Relaxed structures from a DFT study of randomly placed B atoms on Si sites in NiSi2 (Fm-3m); 2.9 per 100 lattice sites, or 4% of the Si sites

They can include metastable forms, forms that only their symmetry keeps from distorting, and reference structures, such as a clean host or a free molecule. Many lattices were held, and may come from another functional. Learned potentials proposed many of the starting structures, and made any amorphous part.

A periodic cell (6 B, 69 Ni and 132 Si atoms), relaxed in PBEsol with the lattice free:
207
Lattice="5.3255 -7.982 8.0262 -10.7508 -8.0762 -2.703 8.0125 -8.0256 -10.7616" pbc="T T T"
Si -1.366 -14.726 -12.146
Ni -0.044 -16.039 -10.766
Ni -2.713 -13.404 -10.798
Ni 5.286 -10.742 -10.766
Ni 2.652 -13.584 -10.601
Si -1.399 -17.409 -9.463
Si 1.302 -17.312 -9.452
Si -4.063 -14.752 -9.457
B 1.209 -14.742 -9.459
B 4.08 -14.752 -9.42
Si -1.333 -14.742 -9.438
Si 1.322 -12.161 -9.425
Si -1.376 -12.077 -9.442
Si 3.952 -12.134 -9.427
Si 6.648 -12.055 -9.422
Si 3.977 -9.38 -9.423
Si 6.646 -9.368 -9.441
Ni 2.639 -15.91 -8.267
Ni -0.045 -18.717 -8.116
Ni -2.732 -16.087 -8.102
Ni -5.408 -13.411 -8.107
Ni -0.03 -13.439 -8.129
Ni 5.297 -13.411 -8.118
Ni -2.713 -10.733 -8.095
Ni 2.629 -10.722 -8.095
Ni 7.992 -10.691 -8.088
Ni 5.319 -8.019 -8.091
Si 3.955 -17.356 -6.833
Si 1.323 -17.342 -6.832
Si -1.388 -14.74 -6.771
Si 1.314 -14.726 -6.832
Si 3.949 -14.715 -6.847
Si 6.649 -14.733 -6.763
Si -4.066 -12.064 -6.757
Si -1.369 -12.082 -6.762
Si 1.281 -12.066 -6.767
Si 3.979 -12.058 -6.753
Si 6.637 -12.05 -6.769
Si 3.977 -9.37 -6.754
Si 1.273 -20.06 -6.75
Si -1.395 -17.425 -6.739
Si -4.072 -14.754 -6.749
Si -6.733 -12.083 -6.739
Si 9.344 -12.01 -6.725
Si -4.045 -9.375 -6.736
Si -1.393 -9.365 -6.743
Si 1.293 -9.369 -6.744
Si 6.663 -9.356 -6.732
Si 3.995 -6.676 -6.74
Ni 2.631 -18.698 -5.457
Ni 2.584 -24.066 -5.435
Ni -0.033 -16.063 -5.44
Ni 5.283 -16.052 -5.449
Ni -2.724 -13.404 -5.411
Ni 2.621 -13.387 -5.424
Ni 7.982 -13.359 -5.408
Ni -5.385 -10.726 -5.385
Ni -0.048 -10.727 -5.411
Ni 5.317 -10.71 -5.398
Ni -2.736 -8 -5.407
Ni 2.642 -8.028 -5.402
Si 6.662 -20.116 -4.061
Si 1.217 -20.05 -4.113
Si 3.963 -20.046 -4.108
Si -1.395 -17.456 -4.101
Si 1.283 -17.393 -4.077
Si 3.959 -17.382 -4.076
Si 6.631 -17.4 -4.099
Si 9.277 -17.402 -4.103
Si -4.079 -14.749 -4.081
Si -1.362 -14.73 -4.068
Si 1.284 -14.714 -4.086
Si 3.961 -14.714 -4.08
Si 6.611 -14.698 -4.082
Si 9.326 -14.678 -4.051
Si 11.977 -14.652 -4.061
Si -6.753 -12.069 -4.065
Si -1.386 -12.056 -4.061
Si 3.949 -12.043 -4.07
Si -9.419 -9.399 -4.056
Si -1.381 -9.368 -4.06
Si 1.293 -9.382 -4.064
Si 6.684 -9.375 -4.052
Si 3.995 -6.687 -4.064
Si 1.311 -4.02 -4.059
Si -4.043 -12.061 -4.039
Si 1.294 -12.051 -4.014
Si 6.659 -12.033 -4.031
Si 9.34 -12 -4.045
Si -6.722 -9.378 -4.028
Si -4.05 -9.368 -4.044
Si 3.967 -9.381 -4.045
Si -4.067 -6.688 -4.024
Si -1.379 -6.709 -4.031
Si 1.298 -6.705 -4.039
Ni -0.092 -18.758 -2.781
Ni 7.964 -16.032 -2.75
Ni 5.32 -18.744 -2.736
Ni -2.717 -16.07 -2.744
Ni 2.612 -16.031 -2.711
Ni -5.409 -13.406 -2.716
Ni -0.022 -13.359 -2.721
Ni 5.27 -13.358 -2.701
Ni 10.626 -13.285 -2.69
Ni -8.08 -10.729 -2.698
Ni -2.69 -10.71 -2.687
Ni 2.596 -10.738 -2.709
Ni 8.045 -10.729 -2.675
Ni -0.031 -8.071 -2.682
Ni -5.389 -8.032 -2.687
Ni 5.329 -8.04 -2.712
Ni -2.733 -5.377 -2.674
Ni 2.653 -5.355 -2.702
B 1.256 -12.029 -1.471
Si 1.268 -20.056 -1.416
Si -1.385 -17.398 -1.393
Si 1.254 -17.381 -1.411
Si 3.97 -17.376 -1.396
Si 6.616 -17.363 -1.4
Si -4.06 -14.737 -1.373
Si -1.388 -14.706 -1.397
Si 6.649 -14.68 -1.388
Si 1.28 -14.622 -1.363
Si 3.881 -14.633 -1.351
Si 9.31 -14.625 -1.411
Si 11.996 -14.648 -1.386
Si -6.733 -12.065 -1.351
Si -4.057 -12.047 -1.371
Si 3.895 -12.017 -1.354
Si 6.672 -12.016 -1.388
Si -6.736 -9.373 -1.359
Si 3.961 -9.377 -1.385
Si 6.683 -9.364 -1.36
Si 1.304 -6.713 -1.36
Si 3.995 -6.694 -1.351
Si -1.371 -4.033 -1.357
Si -1.282 -12.058 -1.349
B 9.346 -12 -1.344
Si 1.307 -9.471 -1.343
Si -9.407 -9.383 -1.342
Si -4.038 -9.372 -1.346
Si -1.326 -9.428 -1.312
Si -6.699 -6.71 -1.272
Si -4.043 -6.738 -1.268
Si -1.37 -6.718 -1.344
Si -4.084 -4.106 -1.297
Si 1.325 -4.023 -1.332
Ni 5.268 -15.986 -0.051
Ni 8.022 -13.304 -0.092
Ni -0.05 -16.024 -0.045
Ni -2.717 -13.371 -0.037
Ni 2.438 -13.177 -0.038
Ni 0.114 -10.877 -0.009
Ni -5.393 -10.704 -0.01
Ni 5.306 -10.695 -0.03
Ni -2.687 -8.056 0.013
Ni 2.635 -8.046 -0.02
Ni -0.036 -5.374 0.001
Si 9.33 -11.992 1.213
Si -1.402 -17.377 1.284
Si -4.079 -14.714 1.296
Si -1.38 -14.688 1.323
Si 6.642 -14.656 1.269
Si 1.241 -14.569 1.304
Si 3.891 -14.624 1.262
Si -6.737 -12.045 1.311
Si -4.038 -12.035 1.327
Si -1.323 -12.039 1.338
Si 3.867 -12.007 1.291
Si 6.655 -12.014 1.3
Si -1.318 -9.437 1.299
Si 1.3 -9.448 1.302
Si 3.968 -9.372 1.335
Si -4.043 -9.315 1.319
Si 6.661 -9.334 1.295
Si -1.437 -6.717 1.332
Si 1.305 -6.713 1.34
Si 3.977 -6.678 1.314
Si 1.313 -4.01 1.327
B 1.271 -12.045 1.435
Ni -2.725 -16.032 2.647
Ni 5.272 -13.344 2.627
Ni 8.013 -10.663 2.638
Ni -5.398 -13.379 2.673
Ni -0.081 -13.305 2.673
Ni -2.675 -10.732 2.658
Ni 2.588 -10.725 2.659
Ni -0.041 -8.068 2.658
Ni 5.325 -8.007 2.661
Ni 2.656 -5.335 2.68
Si 1.224 -12.033 3.936
Si -4.043 -14.696 4.012
Si -1.378 -14.628 3.988
Si -3.979 -12.031 3.99
B -1.375 -12.03 3.981
Si 3.942 -12.022 4.007
Si -1.382 -9.452 4.006
Si 1.282 -9.39 4.027
Si 3.954 -9.354 3.986
Si 6.678 -9.326 4.011
Si 1.293 -6.688 3.997
Si 4.002 -6.662 4.031
Ni -2.657 -13.328 5.318
Ni -0.086 -10.784 5.325
Ni 5.314 -10.671 5.338
Ni 2.632 -8.009 5.355
Si 3.975 -9.337 6.699

A periodic cell (6 B, 69 Ni and 132 Si atoms), relaxed in PBEsol with the lattice free:
207
Lattice="8.0206 8.0049 -5.3301 -10.755 8.0547 -2.6816 0.0005 8.0512 13.3957" pbc="T T T"
Si -1.37 14.705 -6.775
Si -4.053 14.735 -6.692
Ni -0.027 10.715 -5.357
Ni -2.721 13.387 -5.353
Si 4 6.668 -3.993
Si 6.7 9.337 -4.027
Si -4.073 9.383 -4.016
Si -1.371 9.363 -4.011
Si 1.329 9.378 -4.011
Si 4.001 9.36 -3.993
Si -4.12 12.048 -4.012
Si 1.306 12.042 -4.008
B -6.742 12.061 -4.017
Si -1.379 12.053 -4.014
Si 4.025 12.086 -3.959
Si -4.07 14.722 -4.011
Si -1.388 14.724 -4.013
Si 1.307 14.724 -4.001
Ni -5.406 8.031 -2.692
Ni -0.01 8.025 -2.674
Ni 5.345 8.009 -2.661
Ni -2.716 10.711 -2.678
Ni 2.677 10.726 -2.653
Ni -8.049 10.761 -2.736
Ni -5.439 13.354 -2.712
Ni -0.031 13.394 -2.657
Ni -2.734 16.067 -2.66
Ni 2.69 5.297 -2.624
Si -1.337 4.005 -1.353
Si -6.735 6.695 -1.354
Si -9.41 9.405 -1.373
Si -6.738 9.397 -1.367
Si -6.75 12.055 -1.396
Si -4.048 4.021 -1.345
Si 1.347 3.982 -1.344
Si 4.003 6.618 -1.327
Si -4.038 6.698 -1.342
Si -1.364 6.684 -1.327
Si 1.333 6.672 -1.328
Si -4.056 9.365 -1.334
Si -1.362 9.369 -1.334
Si 1.328 9.368 -1.325
Si 4.013 9.369 -1.325
Si 6.676 9.368 -1.321
Si -1.375 12.047 -1.325
Si -4.067 12.055 -1.348
Si 1.325 12.058 -1.324
Si 4.006 12.121 -1.305
Si -4.083 14.713 -1.341
Si -1.367 14.736 -1.323
Si 1.355 14.723 -1.307
Si -4.063 17.427 -1.321
Si -1.391 17.406 -1.305
Ni -2.682 2.698 0.006
Ni -5.369 5.373 0.001
Ni -0.027 5.351 0.011
Ni -2.703 8.024 0.011
Ni 2.67 8.019 0.007
Ni -8.078 8.053 -0.027
Ni -5.401 10.717 -0.002
Ni -0.02 10.706 0.016
Ni 5.347 10.72 0.015
Ni -2.724 13.389 0.009
Ni 2.675 13.418 -0.005
Ni -5.408 16.074 0.01
Ni -0.034 16.072 0.034
Ni -2.72 18.77 0.039
Si 1.347 4.013 1.318
Si 4.016 6.674 1.334
Si -9.416 9.402 1.321
Si -4.049 9.371 1.347
Si -9.429 12.083 1.344
Si -6.734 12.069 1.33
Si 1.323 12.06 1.347
Si 4.005 14.712 1.299
Si -1.385 4.069 1.386
Si -4.032 6.71 1.428
Si -1.364 6.703 1.416
Si 1.316 6.688 1.356
Si -6.727 9.373 1.35
Si -1.36 9.358 1.365
Si 1.317 9.355 1.361
Si 4.005 9.366 1.351
Si -4.058 12.048 1.357
Si -1.37 12.048 1.354
Si 4.004 12.063 1.354
Si 6.686 12.053 1.368
Si -6.759 14.739 1.356
Si -4.055 14.744 1.353
Si -1.382 14.731 1.362
Si 1.322 14.729 1.356
Si -4.066 17.42 1.363
Si -1.358 17.438 1.386
Si 1.299 17.416 1.395
Si -1.382 20.104 1.405
Ni -0.015 2.701 2.668
Ni 2.673 5.35 2.68
Ni -5.367 8.021 2.707
Ni -0.035 7.999 2.718
Ni -8.071 10.734 2.68
Ni -2.707 10.697 2.698
Ni 2.661 10.711 2.691
Ni -5.395 13.402 2.697
Ni -0.03 13.389 2.699
Ni 5.353 13.4 2.711
Ni -2.713 16.084 2.708
Ni 2.669 16.064 2.695
Ni -5.401 18.769 2.704
Ni -2.692 5.512 2.819
Ni -0.007 18.801 2.762
Ni -2.689 21.483 2.754
Si -1.352 4.12 4.018
B -4.05 6.711 4.011
B -1.333 6.702 4.03
Si 1.283 6.697 4.023
Si -4.03 9.293 4.026
Si -1.366 9.291 4.027
Si -6.71 9.389 4.017
Si 1.312 9.361 4.032
Si 4.01 9.371 4.036
Si -4.043 12.045 4.029
Si -1.375 12.036 4.04
Si 1.316 12.048 4.036
Si 4.007 12.049 4.043
Si -9.418 12.101 4.006
Si -6.729 12.061 4.049
Si -1.37 14.733 4.041
Si 1.319 14.74 4.036
Si 4.014 14.742 4.034
Si -6.742 14.751 4.032
Si -6.751 17.425 4.046
Si -4.059 17.424 4.048
Si 1.325 17.465 4.032
Si -4.048 20.117 4.045
Si -1.33 20.162 4.04
Si 6.707 12.083 4.066
Si -4.059 14.738 4.052
Si 6.682 14.777 4.062
Si -1.368 17.44 4.05
Ni -2.692 7.899 5.222
Ni -0.022 5.403 5.337
Ni 2.614 18.783 5.341
Ni -0.037 21.427 5.328
Ni 2.659 8.031 5.376
Ni -5.364 10.709 5.372
Ni -0.038 10.689 5.367
Ni -8.08 13.418 5.374
Ni -2.714 13.388 5.39
Ni 2.664 13.39 5.38
Ni -5.411 16.085 5.398
Ni -0.021 16.079 5.37
Ni 5.37 16.113 5.355
Ni -2.72 18.774 5.379
Si -1.354 6.715 6.628
Si 1.298 20.109 6.629
Si 1.305 6.712 6.734
Si -3.986 9.338 6.658
Si -1.385 9.329 6.709
Si 1.314 9.374 6.723
Si -4.043 12.036 6.745
Si -1.359 12.037 6.719
Si 1.316 12.04 6.717
Si -6.72 12.07 6.747
Si 4.008 12.051 6.735
Si -6.75 14.736 6.742
Si -4.076 14.719 6.732
Si -1.368 14.734 6.719
Si 1.321 14.736 6.715
Si 4.028 14.745 6.703
Si 6.732 14.74 6.709
Si -9.433 14.775 6.74
Si -6.775 17.418 6.744
Si -4.084 17.443 6.733
Si -1.376 17.42 6.708
Si 1.315 17.422 6.706
Si 3.992 17.432 6.696
Si -4.079 20.1 6.722
Si -1.371 20.108 6.7
Ni -2.727 16.079 8.049
Ni -0.062 8.073 8.065
Ni -2.655 10.655 8.061
Ni 2.661 10.704 8.073
Ni -5.433 13.358 8.097
Ni -0.021 13.385 8.06
Ni 5.346 13.396 8.058
Ni -8.123 16.046 8.086
Ni 2.667 16.072 8.05
Ni -5.455 18.798 8.09
Si -3.997 9.401 9.379
B -1.339 9.386 9.385
Si 1.261 9.356 9.398
Si -4.067 12.048 9.363
Si -1.367 11.977 9.381
Si 1.323 12.045 9.403
B -6.754 12.103 9.396
B -9.386 14.739 9.394
Si -6.786 14.706 9.367
Si -4.074 14.726 9.389
Si -1.365 14.731 9.384
Si 1.338 14.712 9.404
Si -6.76 17.451 9.379
Si 4 12.05 9.453
Ni -0.04 10.682 10.691
Ni -2.696 13.387 10.703
Ni -10.708 16.078 10.665
Si 1.342 9.348 12.041
Si -1.335 9.386 12.015

A periodic cell (6 B, 69 Ni and 132 Si atoms), relaxed in PBEsol with the lattice free:
207
Lattice="-2.6881 -13.3371 0.0161 -10.769 2.6804 -8.0136 5.3987 -2.6558 -13.3667" pbc="T T T"
Ni -8.052 -13.287 -21.362
Si -6.716 -11.859 -20.029
B -6.725 -9.324 -20.034
Si -6.72 -6.696 -20.035
Si -6.725 -3.996 -20.04
Si -4.032 -1.291 -20.05
Ni -5.381 -13.288 -18.707
Ni -8.063 -10.581 -18.695
Ni -5.423 -8.036 -18.749
Ni -5.377 -2.643 -18.708
Si -6.734 -11.958 -17.373
Si -4.018 -11.977 -17.359
Si -9.394 -11.884 -17.371
Si -6.773 -9.307 -17.415
Si -4.052 -9.319 -17.391
Si -6.741 -6.681 -17.379
Si -4.048 -6.677 -17.389
Si -1.326 -6.659 -17.377
Si -6.727 -3.978 -17.368
Si -4.033 -3.996 -17.376
Si -1.322 -3.992 -17.373
Si -6.739 -1.303 -17.37
Si -4.03 -1.3 -17.375
Si -1.34 -1.31 -17.383
Ni -8.116 -8.033 -16.072
Ni -2.663 -13.325 -16.024
Ni -5.38 -10.645 -16.028
Ni -2.685 -7.991 -16.036
Ni -5.389 -5.34 -16.04
Ni 0.028 -5.323 -16.037
Ni -8.083 -2.652 -16.031
Ni -2.684 -2.654 -16.042
Ni -5.387 0.038 -16.044
Si -1.306 -14.675 -14.699
Si -9.425 -11.966 -14.693
Si -6.722 -11.976 -14.677
Si -4.022 -11.988 -14.685
Si -1.312 -11.986 -14.683
Si 1.394 -11.996 -14.675
Si -9.43 -9.304 -14.739
Si -6.743 -9.317 -14.711
Si -4.028 -9.321 -14.684
Si -1.325 -9.325 -14.691
Si 1.394 -9.343 -14.668
Si -9.481 -6.671 -14.697
Si -6.759 -6.677 -14.709
Si -4.038 -6.659 -14.691
Si -1.326 -6.661 -14.69
Si 1.366 -6.67 -14.695
Si -6.732 -3.997 -14.696
Si -4.028 -3.996 -14.697
Si -1.331 -3.991 -14.689
Si 1.377 -3.985 -14.709
Si -6.725 -1.309 -14.698
Si -4.035 -1.314 -14.704
Si -1.33 -1.32 -14.695
Ni -8.09 -5.341 -13.363
Ni 2.709 -5.318 -13.358
Ni -5.375 -2.656 -13.357
Ni 0.02 -2.658 -13.357
Ni -8.088 0.032 -13.366
Ni -5.372 -13.324 -13.337
Ni 0.034 -13.32 -13.348
Ni -2.664 -10.656 -13.34
Ni 2.758 -10.719 -13.312
Ni -8.084 -10.631 -13.343
Ni -5.397 -7.989 -13.347
Ni 0.026 -8.001 -13.338
Ni -2.674 -5.324 -13.348
Si -1.323 -14.648 -12.007
Si 1.375 -14.64 -12.002
Si -9.428 -11.976 -12.005
Si -6.727 -11.979 -12.01
Si -4.02 -11.986 -11.998
Si -1.306 -11.995 -11.999
Si 1.423 -11.983 -11.958
Si 1.371 -9.36 -12.009
Si -9.441 -9.285 -12.028
Si -6.749 -9.301 -11.987
Si -4.028 -9.32 -12.012
Si -1.306 -9.342 -11.975
Si -9.438 -6.659 -11.977
Si -6.748 -6.655 -12.003
Si -4.027 -6.663 -12.011
Si -1.33 -6.655 -12.001
Si 1.347 -6.64 -11.997
Si -9.429 -4.006 -12.01
Si -6.727 -3.994 -12.021
Si -4.019 -3.989 -12.006
Si -1.327 -3.991 -11.958
Si 1.35 -3.993 -12.006
Si 4.056 -3.975 -12.035
Si -9.431 -1.303 -12.021
Si -6.735 -1.315 -12.028
Si -4.011 -1.337 -12.003
Si -1.332 -1.33 -12.008
Ni -2.674 -13.318 -10.657
Ni -10.767 -10.632 -10.675
Ni -5.374 -10.645 -10.661
Ni -2.664 -7.998 -10.661
Ni 2.689 -8.001 -10.679
Ni -5.377 -5.324 -10.672
Ni -8.086 -2.656 -10.685
Ni 2.708 -2.644 -10.681
Ni -5.377 0.011 -10.688
Ni 0.063 -10.709 -10.637
Ni -8.134 -7.938 -10.631
Ni -10.735 -5.376 -10.64
Ni -0.027 -5.289 -10.629
Ni -2.636 -2.695 -10.641
B 1.371 -12.004 -9.369
Si -9.445 -1.316 -9.367
Si -4.02 -1.333 -9.35
Si -9.432 1.363 -9.363
Si -9.421 -11.968 -9.345
Si -6.719 -11.985 -9.33
Si -4.002 -11.985 -9.319
Si -1.275 -11.98 -9.327
Si 1.343 -9.379 -9.33
Si -12.101 -9.293 -9.327
Si -6.74 -9.299 -9.342
Si -4.008 -9.328 -9.319
Si -1.322 -9.34 -9.286
Si -9.446 -9.227 -9.318
B -9.466 -6.657 -9.312
Si -6.775 -6.656 -9.339
Si 1.324 -6.685 -9.333
Si -12.054 -6.649 -9.294
Si -4.021 -6.645 -9.34
Si -1.329 -6.616 -9.327
Si -9.421 -4.051 -9.347
Si -6.735 -4.002 -9.343
Si -3.966 -3.994 -9.342
B -1.334 -3.987 -9.341
Si 1.305 -3.984 -9.346
Si -1.331 -1.376 -9.336
Si -6.725 -1.323 -9.347
Si 1.352 -1.324 -9.346
Ni 0.037 -13.293 -8.039
Ni -8.081 -10.635 -8.006
Ni -2.633 -10.632 -7.964
Ni -5.363 -7.983 -8.004
Ni -0.03 -8.037 -7.975
Ni -10.779 -7.917 -7.993
Ni -8.124 -5.373 -8.046
Ni -2.63 -5.284 -8.041
Ni -10.773 -2.663 -8.019
Ni -5.37 -2.669 -8.013
Ni -0.027 -2.689 -8.044
Ni -8.085 0.018 -8.027
Ni -2.673 0.008 -8.014
Si -6.725 -11.987 -6.672
Si -4.007 -11.995 -6.661
Si -1.339 -11.963 -6.67
Si -9.436 -9.294 -6.68
Si -6.706 -9.318 -6.665
Si -3.966 -9.329 -6.672
B -1.327 -9.331 -6.671
Si -6.744 -6.658 -6.687
Si -3.991 -6.654 -6.686
Si -1.337 -6.708 -6.686
Si 1.339 -6.676 -6.675
Si -9.475 -6.649 -6.724
Si -9.442 -4.019 -6.688
Si -6.737 -4.016 -6.695
Si -4 -3.982 -6.674
Si -1.33 -3.991 -6.718
Si 1.334 -3.996 -6.688
Si -9.426 -1.321 -6.681
Si -6.735 -1.33 -6.685
Si -4.016 -1.328 -6.667
Si 1.345 -1.311 -6.707
Si -6.735 1.357 -6.682
Si -1.336 -1.338 -6.635
Ni -0.038 -10.631 -5.38
Ni -2.627 -8.035 -5.38
Ni -5.36 -5.332 -5.354
Ni -8.085 -2.68 -5.352
Ni -2.709 -13.368 -5.314
Ni -5.359 -10.662 -5.335
Ni -8.076 -7.983 -5.341
Ni -0.004 -5.334 -5.337
Ni -2.638 -2.627 -5.307
Ni -5.381 0.006 -5.346
Si -4.022 -12.06 -4.002
Si -6.705 -12.007 -3.996
Si -1.347 -11.995 -4.016
Si -6.719 -9.329 -4.001
Si -4.005 -9.336 -4.006
Si -1.33 -9.333 -4.043
Si -6.716 -6.661 -4
Si -4.009 -6.686 -4.025
Si -1.318 -6.688 -3.994
Si -4.011 -3.994 -4.005
Si -1.341 -3.948 -4.016
Si -3.978 -1.333 -4.011
B -1.332 -1.328 -4.019
Si 1.288 -1.321 -4.013
Ni -2.672 -10.659 -2.668
Ni -5.357 -8 -2.661
Ni -2.672 -5.352 -2.67
Ni -0.04 -2.618 -2.711
Ni -2.642 -0.036 -2.717
Si -1.344 -1.327 -1.383
Si -4.026 -12.001 -1.337
Si -1.336 -6.701 -1.324
Si -1.341 -3.99 -1.345
